Relaxed structures from a DFT study of Sb on Si's site at the Frank partial of interstitial type in Si (Fd-3m)

They can include metastable forms and reference structures, such as a clean host or a free molecule. Learned potentials proposed many of the starting structures, and made any amorphous part.

The defect in the dipole's cell (SbSi623, charge +1), relaxed in r2SCAN:
624
Lattice="20.0514 -20.3168 -0.0005 20.2121 20.3168 -0.0013 0 0 15.3992" pbc="T T T"
Si 25.358 -12.39 0.02
Si 18.646 -9.758 0.018
Si 14.113 -9.165 0.004
Si 20.895 -9.01 0.038
Si 14.13 -6.773 0.042
Si 25.554 6.788 0.041
Si 18.795 9.019 0.038
Si 25.576 9.181 0.002
Si 21.043 9.77 0.017
Si 14.338 12.396 0.019
Si 25.371 -10.046 0.057
Si 27.657 -9.518 0.101
Si 27.651 -7.134 0.117
Si 20.915 -6.66 0.078
Si 29.917 -6.552 0.126
Si 23.193 -5.973 0.099
Si 16.364 -5.899 0.066
Si 23.229 -3.598 0.138
Si 16.376 -3.519 0.117
Si 11.796 -2.813 0.119
Si 18.653 -2.739 0.127
Si 21.026 2.75 0.126
Si 27.874 2.827 0.114
Si 23.303 3.533 0.116
Si 16.446 3.604 0.138
Si 23.321 5.913 0.065
Si 16.49 5.98 0.098
Si 9.775 6.563 0.131
Si 18.769 6.669 0.077
Si 12.039 7.144 0.118
Si 12.036 9.527 0.101
Si 14.321 10.053 0.057
Si 29.931 -4.148 0.174
Si 25.513 -2.89 0.167
Si 18.7 -0.367 0.19
Si 20.974 0.378 0.19
Si 14.161 2.895 0.166
Si 9.757 4.166 0.176
Si 25.469 -0.469 0.283
Si 14.17 0.474 0.278
Si 11.912 -0.295 0.423
Si 27.716 0.305 0.425
Si 8.305 -1.34 1.473
Si 6.018 -1.136 1.598
Si 33.757 1.145 1.618
Si 19.756 -19.147 1.75
Si 33.781 -1.115 1.704
Si 5.959 1.125 1.656
Si 31.498 1.451 1.677
Si 3.85 1.957 1.739
Si 37.822 1.982 1.733
Si 22.096 18.348 1.732
Si 17.565 -15.993 1.837
Si 6.387 -4.769 1.84
Si 8.504 -3.636 1.84
Si 35.884 -1.954 1.756
Si 33.326 4.807 1.845
Si 22.134 16.007 1.835
Si 19.95 19.159 1.751
Si 24.12 -16.06 1.869
Si 19.76 -15.202 1.854
Si 13.086 -13.188 1.871
Si 26.442 -13.25 1.944
Si 19.755 -12.87 1.898
Si 15.27 -12.223 1.889
Si 21.99 -12.143 1.919
Si 15.273 -9.868 1.926
Si 10.806 -9.575 1.892
Si 17.501 -9.016 1.947
Si 10.853 -7.196 1.887
Si 33.341 -4.75 1.909
Si 35.634 -4.252 1.871
Si 31.188 3.732 1.864
Si 6.364 4.741 1.898
Si 28.834 7.21 1.887
Si 22.191 9.031 1.945
Si 28.884 9.591 1.889
Si 24.419 9.888 1.923
Si 17.706 12.153 1.919
Si 24.43 12.245 1.886
Si 19.94 12.882 1.896
Si 13.255 13.245 1.949
Si 26.612 13.222 1.865
Si 19.94 15.213 1.853
Si 28.738 -10.438 2.03
Si 22.009 -9.807 1.96
Si 24.284 -9.18 1.984
Si 30.999 -7.489 2.038
Si 24.303 -6.817 2.02
Si 17.514 -6.655 1.988
Si 26.584 -6.199 2.045
Si 12.974 -6.032 1.97
Si 19.776 -5.882 2.007
Si 12.963 -3.595 2.034
Si 19.804 -3.519 2.048
Si 15.222 -2.737 2.049
Si 24.455 2.75 2.048
Si 19.875 3.53 2.047
Si 26.715 3.611 2.035
Si 19.91 5.893 2.005
Si 26.712 6.048 1.968
Si 13.105 6.209 2.046
Si 22.171 6.67 1.986
Si 15.384 6.826 2.02
Si 8.693 7.499 2.04
Si 15.408 9.189 1.985
Si 17.683 9.818 1.96
Si 10.952 10.447 2.028
Si 26.616 -3.791 2.08
Si 28.896 -3.145 2.136
Si 22.09 -2.788 2.067
Si 22.105 -0.412 2.126
Si 17.563 0.422 2.123
Si 17.588 2.798 2.066
Si 10.79 3.158 2.135
Si 13.068 3.802 2.081
Si 15.298 -0.341 2.175
Si 24.365 0.355 2.185
Si 28.801 -0.705 2.419
Si 10.877 0.72 2.422
Si 8.83 -0.069 3.335
Si 30.846 0.062 3.388
Si 5.042 -1.927 3.545
Si 32.536 -1.593 3.593
Si 2.888 -1.159 3.648
Si 7.159 1.596 3.575
Si 34.694 1.946 3.574
Si 20.767 -18.342 3.68
Si 36.871 -1.144 3.679
Si 2.852 1.155 3.663
Si 36.842 1.169 3.659
Si 18.952 18.35 3.686
Si 20.835 -15.999 3.775
Si 23.051 -15.261 3.797
Si 16.475 -15.224 3.77
Si 16.433 -12.903 3.811
Si 23.079 -12.947 3.841
Si 18.646 -12.097 3.827
Si 11.952 -10.229 3.819
Si 9.705 -6.542 3.802
Si 5.184 -4.217 3.756
Si 9.726 -4.152 3.787
Si 32.248 -3.88 3.821
Si 7.446 3.882 3.819
Si 29.948 4.189 3.81
Si 34.518 4.235 3.761
Si 29.978 6.575 3.811
Si 32.12 7.725 3.8
Si 27.737 10.248 3.815
Si 21.051 12.11 3.825
Si 27.783 12.612 3.794
Si 23.263 12.919 3.807
Si 16.617 12.955 3.842
Si 23.229 15.24 3.765
Si 16.651 15.268 3.8
Si 18.867 16.009 3.776
Si 25.358 -12.39 3.869
Si 25.371 -10.047 3.907
Si 18.648 -9.756 3.868
Si 14.114 -9.164 3.854
Si 20.896 -9.008 3.888
Si 14.13 -6.772 3.892
Si 20.918 -6.658 3.928
Si 23.197 -5.97 3.948
Si 16.364 -5.899 3.917
Si 23.321 5.913 3.915
Si 16.49 5.98 3.948
Si 18.768 6.669 3.927
Si 25.555 6.788 3.89
Si 18.795 9.02 3.888
Si 25.576 9.18 3.851
Si 21.043 9.77 3.866
Si 14.321 10.052 3.909
Si 14.339 12.393 3.874
Si 27.655 -9.518 3.951
Si 27.651 -7.135 3.966
Si 29.915 -6.555 3.978
Si 29.934 -4.157 4.023
Si 23.236 -3.594 3.987
Si 16.375 -3.519 3.967
Si 25.523 -2.884 4.015
Si 11.796 -2.813 3.969
Si 18.652 -2.739 3.977
Si 18.698 -0.367 4.041
Si 20.971 0.379 4.043
Si 21.026 2.75 3.976
Si 27.886 2.832 3.968
Si 14.16 2.895 4.016
Si 23.303 3.534 3.967
Si 16.446 3.604 3.988
Si 9.757 4.166 4.026
Si 9.775 6.563 3.98
Si 12.038 7.145 3.967
Si 12.036 9.527 3.95
Si 25.509 -0.463 4.127
Si 14.17 0.474 4.128
Si 11.911 -0.295 4.273
Si 27.769 0.313 4.273
Si 8.306 -1.339 5.322
Si 31.395 1.356 5.347
Si 6.019 -1.136 5.447
Si 33.746 -1.116 5.515
Si 5.959 1.125 5.505
Si 33.683 1.145 5.454
Si 19.766 -19.148 5.605
Si 35.855 -1.949 5.593
Si 3.851 1.957 5.588
Si 37.835 1.983 5.593
Si 22.102 18.347 5.585
Si 19.957 19.158 5.605
Si 24.121 -16.06 5.719
Si 17.568 -15.993 5.689
Si 19.762 -15.201 5.705
Si 13.081 -13.206 5.719
Si 19.756 -12.87 5.748
Si 15.264 -12.23 5.739
Si 10.805 -9.573 5.743
Si 10.853 -7.194 5.738
Si 6.387 -4.769 5.689
Si 33.334 -4.735 5.749
Si 35.629 -4.249 5.719
Si 8.504 -3.636 5.689
Si 31.189 3.655 5.695
Si 6.364 4.741 5.747
Si 33.309 4.785 5.693
Si 28.829 7.222 5.744
Si 28.881 9.598 5.743
Si 24.43 12.245 5.735
Si 19.941 12.881 5.747
Si 26.612 13.222 5.714
Si 19.942 15.212 5.705
Si 22.135 16.006 5.685
Si 26.442 -13.25 5.793
Si 21.99 -12.142 5.769
Si 15.271 -9.873 5.776
Si 22.009 -9.807 5.81
Si 24.284 -9.181 5.834
Si 17.499 -9.018 5.796
Si 17.514 -6.656 5.837
Si 12.973 -6.031 5.821
Si 26.711 6.051 5.819
Si 22.171 6.67 5.836
Si 22.191 9.031 5.794
Si 15.408 9.188 5.835
Si 17.683 9.817 5.81
Si 24.419 9.889 5.772
Si 17.707 12.152 5.769
Si 13.251 13.257 5.794
Si 28.738 -10.438 5.879
Si 30.999 -7.491 5.888
Si 24.303 -6.817 5.869
Si 26.584 -6.199 5.894
Si 19.776 -5.882 5.856
Si 26.619 -3.792 5.928
Si 12.963 -3.595 5.884
Si 19.806 -3.519 5.897
Si 22.093 -2.787 5.915
Si 15.222 -2.736 5.899
Si 17.588 2.798 5.916
Si 24.459 2.75 5.897
Si 19.875 3.53 5.897
Si 26.718 3.614 5.883
Si 13.067 3.802 5.931
Si 19.909 5.894 5.855
Si 13.104 6.209 5.895
Si 15.385 6.826 5.87
Si 8.693 7.499 5.89
Si 10.953 10.446 5.879
Si 28.897 -3.147 5.981
Si 22.115 -0.411 5.971
Si 15.296 -0.341 6.026
Si 17.561 0.422 5.972
Si 24.38 0.355 6.023
Si 10.79 3.158 5.985
Si 28.811 -0.708 6.27
Si 10.877 0.72 6.272
Si 8.829 -0.07 7.185
Si 30.862 0.073 7.192
Si 5.047 -1.928 7.395
Si 32.539 -1.589 7.429
Si 7.158 1.596 7.426
Si 34.664 1.94 7.398
Si 20.775 -18.341 7.532
Si 2.894 -1.159 7.498
Si 36.853 -1.144 7.515
Si 2.859 1.154 7.514
Si 36.818 1.169 7.498
Si 18.939 18.352 7.53
Si 20.838 -15.999 7.625
Si 23.053 -15.26 7.647
Si 16.47 -15.227 7.618
Si 5.186 -4.218 7.606
Si 9.726 -4.151 7.638
Si 29.96 4.17 7.639
Si 34.514 4.229 7.606
Si 32.12 7.721 7.646
Si 27.781 12.616 7.645
Si 23.23 15.239 7.615
Si 16.648 15.27 7.647
Si 18.865 16.01 7.624
Si 16.431 -12.905 7.659
Si 23.08 -12.947 7.691
Si 25.358 -12.39 7.719
Si 18.644 -12.098 7.676
Si 11.952 -10.232 7.667
Si 18.647 -9.758 7.718
Si 14.113 -9.165 7.703
Si 20.895 -9.009 7.738
Si 14.13 -6.773 7.742
Si 9.704 -6.54 7.653
Si 32.247 -3.875 7.668
Si 7.446 3.882 7.669
Si 29.984 6.561 7.652
Si 25.553 6.791 7.739
Si 18.796 9.019 7.737
Si 25.575 9.183 7.701
Si 21.044 9.77 7.716
Si 27.733 10.254 7.667
Si 21.052 12.11 7.675
Si 14.337 12.398 7.719
Si 23.264 12.918 7.657
Si 16.616 12.957 7.69
Si 25.371 -10.047 7.756
Si 27.655 -9.518 7.8
Si 27.65 -7.136 7.815
Si 20.917 -6.659 7.777
Si 29.914 -6.556 7.827
Si 23.196 -5.97 7.797
Si 16.364 -5.899 7.766
Si 23.236 -3.595 7.836
Si 16.375 -3.519 7.816
Si 11.796 -2.812 7.819
Si 18.653 -2.739 7.825
Si 21.026 2.75 7.825
Si 27.889 2.831 7.815
Si 23.303 3.534 7.814
Si 16.446 3.604 7.838
Si 23.32 5.914 7.764
Si 16.491 5.979 7.798
Si 9.775 6.563 7.83
Si 18.769 6.669 7.777
Si 12.039 7.144 7.817
Si 12.036 9.526 7.8
Si 14.32 10.055 7.757
Si 29.934 -4.158 7.868
Si 25.522 -2.885 7.861
Si 18.7 -0.367 7.888
Si 20.973 0.378 7.886
Si 14.16 2.895 7.866
Si 9.757 4.166 7.875
Si 25.509 -0.463 7.973
Si 14.169 0.474 7.978
Si 11.911 -0.295 8.123
Si 27.767 0.313 8.111
Si 8.306 -1.339 9.174
Si 31.397 1.357 9.16
Si 6.019 -1.136 9.299
Si 33.685 1.146 9.298
Si 19.761 -19.148 9.448
Si 35.854 -1.949 9.439
Si 33.745 -1.115 9.354
Si 5.961 1.125 9.357
Si 3.852 1.957 9.441
Si 37.829 1.982 9.428
Si 22.101 18.347 9.43
Si 19.956 19.158 9.446
Si 17.567 -15.994 9.535
Si 6.387 -4.768 9.541
Si 8.504 -3.635 9.54
Si 31.188 3.652 9.538
Si 33.308 4.783 9.538
Si 22.135 16.006 9.534
Si 24.121 -16.06 9.569
Si 19.761 -15.201 9.554
Si 26.442 -13.25 9.643
Si 13.08 -13.207 9.567
Si 19.755 -12.871 9.597
Si 15.263 -12.231 9.587
Si 21.989 -12.143 9.618
Si 15.27 -9.874 9.625
Si 10.805 -9.573 9.59
Si 17.498 -9.018 9.646
Si 10.853 -7.195 9.587
Si 33.333 -4.736 9.594
Si 35.629 -4.249 9.568
Si 6.364 4.741 9.597
Si 28.831 7.218 9.582
Si 22.191 9.031 9.645
Si 28.882 9.596 9.588
Si 24.418 9.889 9.624
Si 17.707 12.152 9.617
Si 24.43 12.246 9.586
Si 19.941 12.882 9.596
Si 26.612 13.223 9.567
Si 13.251 13.256 9.642
Si 19.942 15.212 9.552
Si 28.738 -10.439 9.728
Si 22.008 -9.808 9.66
Si 24.283 -9.182 9.683
Si 30.999 -7.493 9.735
Si 24.301 -6.819 9.718
Si 17.513 -6.657 9.687
Si 26.582 -6.202 9.742
Si 12.974 -6.032 9.67
Si 19.775 -5.883 9.705
Si 12.963 -3.595 9.734
Si 19.804 -3.519 9.746
Si 15.223 -2.736 9.748
Si 24.455 2.751 9.745
Si 19.875 3.53 9.746
Si 26.714 3.616 9.724
Si 19.91 5.893 9.705
Si 26.71 6.053 9.666
Si 13.105 6.209 9.745
Si 22.171 6.67 9.685
Si 15.385 6.826 9.719
Si 8.693 7.499 9.74
Si 15.408 9.188 9.682
Si 17.683 9.817 9.659
Si 10.953 10.444 9.728
Si 26.613 -3.795 9.775
Si 28.892 -3.153 9.823
Si 22.09 -2.788 9.762
Si 22.107 -0.412 9.817
Si 17.562 0.422 9.821
Si 17.588 2.798 9.765
Si 10.79 3.158 9.835
Si 13.067 3.802 9.781
Si 15.298 -0.341 9.875
Si 24.368 0.355 9.862
Si 28.797 -0.711 10.103
Si 10.877 0.72 10.123
Si 8.831 -0.069 11.036
Si 30.858 0.061 10.997
Si 5.042 -1.927 11.245
Si 34.679 1.942 11.235
Si 32.535 -1.597 11.267
Si 2.888 -1.159 11.348
Si 36.831 1.169 11.342
Si 7.159 1.596 11.277
Si 20.768 -18.342 11.379
Si 36.869 -1.143 11.352
Si 2.853 1.154 11.364
Si 18.95 18.35 11.374
Si 20.835 -16 11.474
Si 23.051 -15.261 11.497
Si 16.472 -15.227 11.466
Si 16.432 -12.905 11.508
Si 23.078 -12.948 11.54
Si 18.644 -12.098 11.526
Si 11.952 -10.231 11.516
Si 9.705 -6.542 11.502
Si 5.184 -4.217 11.457
Si 9.726 -4.152 11.488
Si 32.245 -3.882 11.516
Si 7.446 3.882 11.519
Si 29.954 4.179 11.478
Si 34.516 4.231 11.451
Si 29.98 6.568 11.496
Si 32.12 7.722 11.493
Si 27.737 10.248 11.517
Si 21.051 12.11 11.525
Si 27.783 12.612 11.496
Si 23.263 12.919 11.507
Si 16.617 12.955 11.539
Si 23.229 15.24 11.465
Si 16.651 15.268 11.493
Si 18.867 16.009 11.472
Si 25.357 -12.392 11.569
Si 25.37 -10.048 11.606
Si 18.646 -9.758 11.567
Si 27.654 -9.52 11.649
Si 14.113 -9.165 11.552
Si 20.894 -9.01 11.587
Si 14.13 -6.773 11.591
Si 20.915 -6.66 11.627
Si 23.194 -5.973 11.646
Si 16.364 -5.899 11.616
Si 23.32 5.913 11.614
Si 16.49 5.98 11.648
Si 18.769 6.669 11.627
Si 25.554 6.789 11.589
Si 18.795 9.02 11.587
Si 25.576 9.181 11.551
Si 12.036 9.526 11.65
Si 21.043 9.77 11.566
Si 14.321 10.051 11.605
Si 14.339 12.393 11.564
Si 27.648 -7.138 11.664
Si 29.913 -6.563 11.674
Si 29.931 -4.166 11.707
Si 23.23 -3.597 11.685
Si 16.376 -3.519 11.666
Si 25.515 -2.89 11.707
Si 11.796 -2.812 11.669
Si 18.653 -2.739 11.675
Si 18.7 -0.367 11.738
Si 20.972 0.378 11.736
Si 21.026 2.75 11.675
Si 27.878 2.842 11.661
Si 14.16 2.895 11.715
Si 23.303 3.533 11.663
Si 16.446 3.604 11.687
Si 9.757 4.167 11.725
Si 9.775 6.563 11.68
Si 12.039 7.144 11.667
Si 25.482 -0.468 11.813
Si 14.17 0.474 11.827
Si 27.728 0.324 11.917
Si 11.911 -0.295 11.973
Si 31.441 1.423 12.888
Si 8.305 -1.34 13.023
Si 6.018 -1.136 13.148
Si 33.708 1.144 13.137
Si 33.775 -1.118 13.168
Si 5.959 1.125 13.206
Si 19.759 -19.147 13.3
Si 35.88 -1.953 13.277
Si 3.85 1.957 13.289
Si 37.825 1.981 13.281
Si 22.096 18.348 13.282
Si 19.95 19.158 13.299
Si 24.12 -16.06 13.419
Si 17.565 -15.994 13.386
Si 19.76 -15.202 13.404
Si 13.082 -13.197 13.415
Si 19.754 -12.872 13.447
Si 15.266 -12.228 13.436
Si 10.806 -9.575 13.44
Si 10.853 -7.196 13.437
Si 6.387 -4.769 13.39
Si 33.34 -4.75 13.435
Si 35.633 -4.251 13.415
Si 8.504 -3.636 13.389
Si 31.189 3.687 13.38
Si 6.364 4.741 13.447
Si 33.317 4.795 13.384
Si 28.835 7.21 13.436
Si 28.884 9.591 13.441
Si 24.43 12.245 13.436
Si 19.94 12.882 13.446
Si 26.612 13.222 13.415
Si 19.941 15.213 13.403
Si 22.134 16.007 13.384
Si 26.442 -13.25 13.493
Si 21.988 -12.144 13.468
Si 15.271 -9.871 13.474
Si 22.006 -9.81 13.509
Si 24.281 -9.185 13.533
Si 17.499 -9.017 13.495
Si 17.513 -6.656 13.537
Si 12.974 -6.032 13.52
Si 26.711 6.051 13.518
Si 22.171 6.67 13.536
Si 22.191 9.031 13.494
Si 15.408 9.189 13.533
Si 17.683 9.817 13.509
Si 24.419 9.888 13.473
Si 17.707 12.152 13.467
Si 13.255 13.245 13.488
Si 28.738 -10.438 13.578
Si 31 -7.491 13.586
Si 24.296 -6.823 13.569
Si 26.577 -6.212 13.593
Si 19.775 -5.882 13.555
Si 26.595 -3.806 13.627
Si 12.963 -3.595 13.584
Si 19.804 -3.519 13.597
Si 22.09 -2.788 13.614
Si 15.223 -2.737 13.598
Si 17.588 2.798 13.615
Si 24.454 2.751 13.596
Si 19.875 3.53 13.596
Si 26.712 3.614 13.579
Si 13.068 3.802 13.631
Si 19.91 5.893 13.555
Si 13.105 6.209 13.595
Si 15.385 6.826 13.569
Si 8.693 7.499 13.59
Si 10.953 10.446 13.579
Si 28.879 -3.185 13.666
Si 22.107 -0.412 13.669
Si 15.298 -0.341 13.725
Si 17.563 0.422 13.672
Si 24.37 0.355 13.718
Si 10.79 3.158 13.684
Si 28.618 -0.762 13.918
Si 10.877 0.72 13.972
Si 8.829 -0.069 14.885
Sb 30.851 0.074 14.937
Si 5.042 -1.927 15.094
Si 32.717 -1.689 15.137
Si 7.158 1.596 15.125
Si 34.665 1.953 15.089
Si 20.768 -18.342 15.229
Si 2.888 -1.158 15.197
Si 36.852 -1.143 15.214
Si 2.853 1.155 15.213
Si 36.818 1.171 15.194
Si 18.939 18.354 15.229
Si 20.836 -15.999 15.324
Si 23.052 -15.261 15.346
Si 16.472 -15.225 15.317
Si 5.184 -4.217 15.306
Si 9.726 -4.152 15.337
Si 29.957 4.153 15.338
Si 34.511 4.24 15.304
Si 32.121 7.719 15.345
Si 27.783 12.613 15.344
Si 23.229 15.24 15.315
Si 16.65 15.269 15.345
Si 18.865 16.011 15.323
Si 16.431 -12.904 15.358
Si 23.079 -12.947 15.39
Si 18.645 -12.098 15.376
Si 11.951 -10.232 15.366
Si 9.705 -6.542 15.352
Si 32.256 -3.932 15.371
Si 7.446 3.882 15.369
Si 29.984 6.553 15.351
Si 27.736 10.248 15.365
Si 21.051 12.11 15.374
Si 23.263 12.919 15.357
Si 16.617 12.956 15.39
